Relaxed structures: Immm Sr2PdO3(001) on P4/mmm Ca3BN3(100)

4 cells of Sr2PdO3(001) on 2 of Ca3BN3(100), with [100] along [010]; the film is strained by +1.4% and +0.7% in the plane and −0.3% along its normal. The learned potential PET-MAD placed the film on the substrate, for up to three pairs of terminations. DFT then relaxed up to 6 Å on each side of the interface, with the rest of the substrate held and the rest of the film rigid, and the same atoms of each slab alone.

The interface (14 B, 42 Ca, 42 N, 48 O, 16 Pd and 32 Sr atoms), relaxed in r2SCAN+rVV10:
194
Lattice="-7.0891 0 0 -3.5446 -8.0988 0 0 0 64" pbc="T T F"
Ca -5.311 -5.928 7.07
Ca -1.775 -2.159 7.071
N -5.314 -8.095 7.18
N -6.989 -5.393 8.713
N -3.642 -5.389 8.714
B -7.088 -4.049 8.681
B -3.542 -4.045 8.681
N -7.187 -2.707 8.71
N -3.446 -2.703 8.711
Ca -7.005 -8.094 8.804
Ca -0.079 -0.001 8.805
Ca -8.86 -5.816 10.317
Ca -5.316 -2.28 10.314
N -5.317 0 10.336
Ca -5.314 -5.805 10.491
Ca -1.772 -2.292 10.489
N -1.772 0 10.494
N -7.106 -5.389 12.216
N -3.53 -5.389 12.216
B -7.088 -4.045 12.215
B -3.543 -4.046 12.216
N -7.072 -2.701 12.215
N -3.559 -2.702 12.215
Ca -7.077 -0.001 12.216
Ca -3.555 -0.001 12.215
Ca -8.861 -5.848 13.962
Ca -5.317 -5.848 13.962
Ca -5.317 -2.25 13.962
Ca -1.772 -2.25 13.962
N -5.317 0 13.962
N -1.772 0 13.962
N -7.089 -5.396 15.734
N -3.545 -5.396 15.734
B -7.089 -4.049 15.734
B -3.545 -4.049 15.734
N -7.089 -2.703 15.734
N -3.545 -2.703 15.734
Ca -3.545 0 15.734
Ca 0 0 15.734
Ca -8.861 -5.848 17.506
Ca -5.317 -5.848 17.506
Ca -5.317 -2.25 17.506
Ca -1.772 -2.25 17.506
N -5.317 0 17.506
N -1.772 0 17.506
N -7.089 -5.396 19.279
N -3.545 -5.396 19.279
B -7.089 -4.049 19.279
B -3.545 -4.049 19.279
N -7.089 -2.703 19.279
N -3.545 -2.703 19.279
Ca -3.545 0 19.279
Ca 0 0 19.279
Ca -8.861 -5.848 21.051
Ca -5.317 -5.848 21.051
Ca -5.317 -2.25 21.051
Ca -1.772 -2.25 21.051
N -5.317 0 21.051
N -1.772 0 21.051
N -7.089 -5.396 22.823
N -3.545 -5.396 22.823
B -7.089 -4.049 22.823
B -3.545 -4.049 22.823
N -7.089 -2.703 22.823
N -3.545 -2.703 22.823
Ca -3.545 0 22.823
Ca 0 0 22.823
Ca -8.861 -5.848 24.595
Ca -5.317 -5.848 24.595
Ca -5.317 -2.25 24.595
Ca -1.772 -2.25 24.595
N -5.317 0 24.595
N -1.772 0 24.595
N -7.078 -5.396 26.32
N -3.558 -5.395 26.322
B -7.09 -4.049 26.325
B -3.545 -4.048 26.325
N -7.102 -2.702 26.323
N -3.533 -2.701 26.321
Ca -3.558 -8.098 26.354
Ca -3.532 0.001 26.353
N -8.86 -8.098 28.067
Ca -8.863 -5.802 28.061
Ca -5.319 -2.294 28.062
N -5.317 -8.097 28.229
Ca -5.319 -5.81 28.263
Ca -1.775 -2.285 28.263
Ca -10.523 -8.098 29.756
N -7.194 -5.379 29.795
N -3.447 -5.398 29.803
B -3.549 -4.054 29.846
B -7.093 -4.036 29.846
N -6.992 -2.691 29.806
N -3.65 -2.71 29.798
Ca -3.653 0 29.758
N -8.854 -8.095 31.468
Ca -8.866 -5.856 31.503
Ca -5.322 -2.234 31.505
O -9.012 -5.845 33.74
O -5.468 -2.244 33.741
Sr -10.589 -8.093 33.778
Sr -7.097 -8.093 33.777
O -5.476 -6.001 33.774
O -1.931 -2.087 33.774
Sr -3.705 -4.069 34.104
Sr -7.25 -4.02 34.104
O -8.813 -8.094 35.556
O -5.22 -8.093 35.629
Pd -8.984 -6.063 35.797
Pd -5.458 -6.093 35.806
Pd -5.439 -2.025 35.797
Pd -1.913 -1.995 35.806
O -5.524 -4.05 35.953
O -1.979 -4.038 35.953
Sr -7.177 -8.093 37.658
Sr -3.648 -8.093 37.659
Sr -7.263 -4.042 37.724
Sr -3.718 -4.045 37.724
O -8.974 -6.15 37.83
O -5.429 -1.938 37.83
O -5.437 -6.133 37.865
O -1.893 -1.955 37.865
O -7.217 -8.093 40.126
O -3.672 -8.093 40.126
O -7.217 -4.044 40.126
O -3.672 -4.044 40.126
Sr -8.989 -6.069 40.297
Sr -5.445 -6.069 40.297
Sr -5.445 -2.019 40.297
Sr -1.9 -2.019 40.297
Pd -7.217 -8.093 42.171
Pd -3.672 -8.093 42.171
O -7.217 -6.069 42.171
O -3.673 -6.069 42.171
Pd -7.217 -4.044 42.171
Pd -3.672 -4.044 42.171
O -7.217 -2.019 42.171
O -3.673 -2.019 42.171
Sr -8.989 -6.069 44.044
Sr -5.445 -6.069 44.044
Sr -5.445 -2.019 44.044
Sr -1.9 -2.019 44.044
O -7.217 -8.093 44.215
O -3.672 -8.093 44.215
O -7.217 -4.044 44.215
O -3.672 -4.044 44.215
O -8.989 -6.069 46.498
O -5.445 -6.069 46.498
O -5.445 -2.019 46.498
O -1.9 -2.019 46.498
Sr -7.217 -8.093 46.669
Sr -3.672 -8.093 46.669
Sr -7.217 -4.044 46.669
Sr -3.672 -4.044 46.669
O -8.99 -8.093 48.543
O -5.445 -8.093 48.543
Pd -8.989 -6.069 48.542
Pd -5.444 -6.069 48.542
O -5.445 -4.044 48.543
O -1.9 -4.044 48.543
Pd -5.444 -2.019 48.542
Pd -1.9 -2.019 48.542
Sr -7.217 -8.093 50.416
Sr -3.672 -8.093 50.416
Sr -7.217 -4.044 50.416
Sr -3.672 -4.044 50.416
O -8.989 -6.069 50.587
O -5.444 -6.069 50.587
O -5.444 -2.019 50.587
O -1.9 -2.019 50.587
O -7.216 -8.095 52.855
O -3.672 -8.095 52.855
O -7.216 -4.045 52.855
O -3.672 -4.045 52.855
Sr -8.993 -6.069 53.037
Sr -5.449 -6.069 53.037
Sr -5.449 -2.02 53.037
Sr -1.904 -2.02 53.037
Pd -7.217 -8.095 54.899
Pd -3.672 -8.095 54.899
Pd -7.217 -4.046 54.899
Pd -3.672 -4.046 54.899
O -7.218 -6.069 54.966
O -3.673 -6.069 54.966
O -7.218 -2.02 54.966
O -3.673 -2.02 54.966
Sr -8.991 -6.072 56.778
Sr -5.447 -6.072 56.778
Sr -5.447 -2.022 56.778
Sr -1.902 -2.022 56.778
O -7.216 -8.093 56.93
O -3.671 -8.093 56.93
O -7.216 -4.043 56.93
O -3.671 -4.043 56.93

The strained slab of Immm Sr2PdO3(001) alone (48 O, 16 Pd and 32 Sr atoms), relaxed in r2SCAN+rVV10:
96
Lattice="-7.0891 0 0 -3.5446 -8.0988 0 0 0 38.4" pbc="T T F"
O -8.992 -6.07 7.617
O -5.447 -6.069 7.617
O -5.447 -2.016 7.617
O -1.902 -2.016 7.617
Sr -7.148 -8.092 7.791
Sr -3.603 -8.093 7.791
Sr -7.28 -4.043 7.793
Sr -3.736 -4.044 7.793
O -8.832 -8.092 9.615
O -5.288 -8.092 9.615
O -5.578 -4.043 9.61
O -2.033 -4.043 9.61
Pd -8.991 -6.069 9.651
Pd -5.447 -6.069 9.651
Pd -5.447 -2.017 9.651
Pd -1.903 -2.017 9.651
Sr -7.164 -8.092 11.533
Sr -3.619 -8.092 11.533
Sr -7.262 -4.043 11.531
Sr -3.717 -4.043 11.531
O -8.99 -6.067 11.706
O -5.445 -6.068 11.706
O -5.445 -2.019 11.706
O -1.901 -2.019 11.706
O -7.215 -8.092 13.973
O -3.671 -8.092 13.973
O -7.215 -4.042 13.973
O -3.671 -4.042 13.973
Sr -8.988 -6.067 14.144
Sr -5.443 -6.067 14.144
Sr -5.443 -2.018 14.144
Sr -1.898 -2.018 14.144
Pd -7.215 -8.092 16.017
Pd -3.67 -8.092 16.017
O -7.216 -6.067 16.017
O -3.671 -6.067 16.017
Pd -7.215 -4.042 16.017
Pd -3.67 -4.042 16.017
O -7.216 -2.018 16.017
O -3.671 -2.018 16.017
Sr -8.988 -6.067 17.891
Sr -5.443 -6.067 17.891
Sr -5.443 -2.018 17.891
Sr -1.898 -2.018 17.891
O -7.215 -8.092 18.061
O -3.671 -8.092 18.061
O -7.215 -4.043 18.061
O -3.671 -4.043 18.061
O -8.988 -6.067 20.345
O -5.443 -6.067 20.345
O -5.443 -2.018 20.345
O -1.898 -2.018 20.345
Sr -7.215 -8.092 20.516
Sr -3.671 -8.092 20.516
Sr -7.215 -4.042 20.516
Sr -3.671 -4.042 20.516
O -8.988 -8.092 22.389
O -5.443 -8.092 22.389
Pd -8.987 -6.067 22.389
Pd -5.443 -6.067 22.389
O -5.443 -4.043 22.389
O -1.899 -4.043 22.389
Pd -5.443 -2.018 22.389
Pd -1.898 -2.018 22.389
Sr -7.215 -8.092 24.262
Sr -3.671 -8.092 24.262
Sr -7.215 -4.042 24.262
Sr -3.671 -4.042 24.262
O -8.987 -6.067 24.433
O -5.443 -6.067 24.433
O -5.443 -2.018 24.433
O -1.898 -2.018 24.433
O -7.215 -8.093 26.701
O -3.67 -8.093 26.701
O -7.215 -4.044 26.701
O -3.67 -4.044 26.701
Sr -8.991 -6.068 26.883
Sr -5.447 -6.068 26.883
Sr -5.447 -2.018 26.883
Sr -1.902 -2.018 26.883
Pd -7.215 -8.094 28.746
Pd -3.671 -8.094 28.746
Pd -7.215 -4.044 28.746
Pd -3.671 -4.044 28.746
O -7.216 -6.068 28.812
O -3.671 -6.068 28.812
O -7.216 -2.018 28.812
O -3.671 -2.018 28.812
Sr -8.99 -6.07 30.625
Sr -5.445 -6.07 30.625
Sr -5.445 -2.021 30.625
Sr -1.901 -2.021 30.625
O -7.214 -8.091 30.777
O -3.669 -8.091 30.777
O -7.214 -4.042 30.777
O -3.669 -4.042 30.777
